Relaxed crystal structures

ZnGa2HfN4 (P3m1), relaxed in HSE06:
{"group": "P3m1", "cell": {"a": 3.215, "c": 10.498}, "sites": [["Hf", "1a", 0, 0, 0], ["Zn", "1b", "1/3", "2/3", 0.2285], ["Ga", "1c", "2/3", "1/3", 0.4711], ["Ga", "1b", "1/3", "2/3", 0.7163], ["N", "1c", "2/3", "1/3", 0.1258], ["N", "1b", "1/3", "2/3", 0.4135], ["N", "1c", "2/3", "1/3", 0.6583], ["N", "1b", "1/3", "2/3", 0.9029]]}

CdGa2HfN4 (P3m1), relaxed in HSE06:
{"group": "P3m1", "cell": {"a": 3.245, "c": 10.96}, "sites": [["Hf", "1a", 0, 0, 0], ["Cd", "1b", "1/3", "2/3", 0.2434], ["Ga", "1c", "2/3", "1/3", 0.4952], ["Ga", "1b", "1/3", "2/3", 0.7295], ["N", "1c", "2/3", "1/3", 0.1158], ["N", "1b", "1/3", "2/3", 0.4399], ["N", "1c", "2/3", "1/3", 0.6733], ["N", "1b", "1/3", "2/3", 0.9069]]}

ScGa3N4 (P3m1), relaxed in HSE06:
{"group": "P3m1", "cell": {"a": 3.195, "c": 10.476}, "sites": [["Sc", "1a", 0, 0, 0], ["Ga", "1b", "1/3", "2/3", 0.2385], ["Ga", "1c", "2/3", "1/3", 0.4858], ["Ga", "1b", "1/3", "2/3", 0.7338], ["N", "1c", "2/3", "1/3", 0.1651], ["N", "1b", "1/3", "2/3", 0.4212], ["N", "1c", "2/3", "1/3", 0.6687], ["N", "1b", "1/3", "2/3", 0.9161]]}

ZnGa2ZrN4 (P3m1), relaxed in HSE06:
{"group": "P3m1", "cell": {"a": 3.227, "c": 10.488}, "sites": [["Zr", "1a", 0, 0, 0], ["Zn", "1b", "1/3", "2/3", 0.2281], ["Ga", "1c", "2/3", "1/3", 0.4704], ["Ga", "1b", "1/3", "2/3", 0.7154], ["N", "1c", "2/3", "1/3", 0.1267], ["N", "1b", "1/3", "2/3", 0.4135], ["N", "1c", "2/3", "1/3", 0.658], ["N", "1b", "1/3", "2/3", 0.9025]]}

ZnGa2ZrN4 (R3m), relaxed in HSE06:
{"group": "R3m", "cell": {"a": 3.225, "c": 31.518}, "sites": [["Zr", "3a", 0, 0, 0], ["Zn", "3a", 0, 0, 0.7426], ["Ga", "3a", 0, 0, 0.1568], ["Ga", "3a", 0, 0, 0.572], ["N", "3a", 0, 0, 0.3753], ["N", "3a", 0, 0, 0.8043], ["N", "3a", 0, 0, 0.2192], ["N", "3a", 0, 0, 0.634]]}
